Relaxed structures from a DFT study of one Na atom on free-standing monolayer 1H-MoSe2 with two Se vacancies, one in each face and as close as they can be

They can include metastable forms and reference structures, such as a clean host or a free molecule. Learned potentials proposed many of the starting structures, and made any amorphous part.

A slab (Mo27NaSe52, net moment 1 μB), relaxed in r2SCAN+rVV10:
80
Lattice="14.8664 8.5831 0 -14.8664 8.5831 0 0 0 17" pbc="T T F"
Se 1.572 2.719 5.811
Se -1.603 2.771 5.8
Se 4.926 2.845 5.803
Se -4.942 2.853 5.81
Se -6.612 5.723 5.806
Se -3.296 5.694 5.808
Se -0.002 5.699 5.804
Se 3.281 5.678 5.806
Se 6.607 5.723 5.811
Se 9.948 5.745 5.827
Se -11.726 8.586 5.81
Se -8.309 8.587 5.805
Se -4.96 8.586 5.812
Se -1.657 8.581 5.81
Se 1.649 8.579 5.806
Se 4.955 8.578 5.813
Se 8.297 8.591 5.815
Se -6.608 11.445 5.81
Se 6.603 11.441 5.81
Se -3.279 11.475 5.815
Se -0.001 11.46 5.809
Se 3.283 11.465 5.807
Se 4.934 14.315 5.803
Se 1.597 14.394 5.799
Se 11.722 8.619 5.852
Se -1.542 14.427 5.851
Mo 1.371 0.791 7.458
Mo -1.386 0.929 7.477
Mo -6.605 3.813 7.463
Mo -3.284 3.779 7.465
Mo -0.01 3.78 7.461
Mo 3.264 3.754 7.458
Mo 6.592 3.807 7.461
Mo -8.278 6.676 7.459
Mo -4.952 6.667 7.462
Mo -1.65 6.661 7.462
Mo 1.642 6.66 7.46
Mo 4.937 6.657 7.462
Mo 8.267 6.685 7.469
Mo 11.619 6.709 7.476
Mo -9.984 9.534 7.458
Mo -6.633 9.531 7.461
Mo -0.001 9.54 7.463
Mo 3.297 9.546 7.462
Mo 6.619 9.532 7.468
Mo -3.302 9.551 7.467
Mo 9.957 9.551 7.473
Mo -4.945 12.401 7.469
Mo -1.617 12.432 7.472
Mo 1.63 12.433 7.464
Mo 4.943 12.408 7.461
Mo 3.268 15.269 7.46
Mo 0.111 15.503 7.476
Se 1.574 2.72 9.106
Se -1.599 2.788 9.133
Se 4.923 2.843 9.114
Se -4.947 2.866 9.122
Se -9.931 5.734 9.116
Se -6.615 5.726 9.115
Se -3.296 5.698 9.117
Se 0 5.7 9.117
Se 3.279 5.676 9.112
Se 6.595 5.717 9.114
Se 9.923 5.73 9.109
Se -11.724 8.587 9.106
Se -8.312 8.585 9.111
Se -4.966 8.582 9.113
Se -1.654 8.577 9.117
Se 1.651 8.576 9.115
Se 4.949 8.576 9.113
Se 8.29 8.592 9.123
Se 11.716 8.639 9.098
Se -6.618 11.437 9.114
Se 6.6 11.447 9.117
Se -3.281 11.468 9.123
Se 0.008 11.451 9.121
Se 3.286 11.464 9.117
Se -1.527 14.411 9.097
Se 1.615 14.388 9.132
Na -3.257 15.284 11.201

A slab (Mo27NaSe52, net moment 1 μB), relaxed in r2SCAN+rVV10:
80
Lattice="14.8664 8.5831 0 -14.8664 8.5831 0 0 0 17" pbc="T T F"
Se -1.616 2.809 6.241
Se 1.606 14.403 6.24
Se 1.571 2.744 6.265
Se -4.945 2.882 6.253
Se 4.925 2.868 6.259
Se -3.3 5.727 6.256
Se -0.003 5.723 6.255
Se 3.284 5.697 6.261
Se 6.611 5.743 6.26
Se -9.93 5.754 6.254
Se -6.614 5.752 6.256
Se 9.947 5.768 6.256
Se -11.718 8.604 6.261
Se -8.309 8.616 6.261
Se -4.961 8.618 6.261
Se -1.655 8.608 6.258
Se 1.652 8.599 6.257
Se 4.958 8.596 6.261
Se 8.301 8.614 6.258
Se 11.702 8.635 6.267
Se -6.608 11.474 6.26
Se -3.276 11.505 6.26
Se 0.002 11.482 6.255
Se 3.287 11.482 6.256
Se 6.605 11.466 6.257
Se -1.554 14.446 6.271
Mo 1.382 0.803 7.908
Mo -1.423 0.944 7.892
Mo -6.605 3.839 7.911
Mo -3.29 3.809 7.91
Mo -0.016 3.8 7.909
Mo 3.264 3.774 7.915
Mo 6.594 3.832 7.913
Mo -11.6 6.705 7.909
Mo -8.279 6.703 7.911
Mo -4.953 6.698 7.911
Mo -1.651 6.688 7.911
Mo 1.643 6.681 7.911
Mo 4.944 6.679 7.912
Mo 8.282 6.703 7.911
Mo 11.616 6.734 7.907
Mo -9.985 9.558 7.915
Mo -6.63 9.564 7.912
Mo -3.3 9.581 7.912
Mo 0.001 9.565 7.912
Mo 3.302 9.564 7.911
Mo 6.624 9.554 7.911
Mo 9.967 9.574 7.91
Mo -4.941 12.442 7.911
Mo 4.946 12.428 7.91
Mo -1.611 12.469 7.912
Mo 1.634 12.452 7.911
Mo 0.1 15.511 7.896
Se 11.712 8.637 9.543
Se -1.549 14.454 9.542
Se 1.565 2.744 9.557
Se -1.612 2.803 9.569
Se -4.947 2.884 9.566
Se 4.929 2.87 9.569
Se -3.3 5.727 9.565
Se -0.004 5.723 9.565
Se 3.284 5.701 9.564
Se 6.612 5.745 9.564
Se -9.93 5.753 9.565
Se -6.614 5.752 9.564
Se 9.948 5.769 9.562
Se -11.72 8.599 9.561
Se -8.306 8.614 9.563
Se -4.961 8.617 9.562
Se -1.655 8.607 9.564
Se 1.653 8.599 9.565
Se 4.959 8.598 9.562
Se 8.3 8.613 9.563
Se -6.606 11.475 9.564
Se -3.277 11.505 9.563
Se 0.003 11.479 9.567
Se 3.289 11.482 9.565
Se 6.604 11.466 9.564
Se 1.604 14.409 9.572
Na 14.805 8.574 10.76
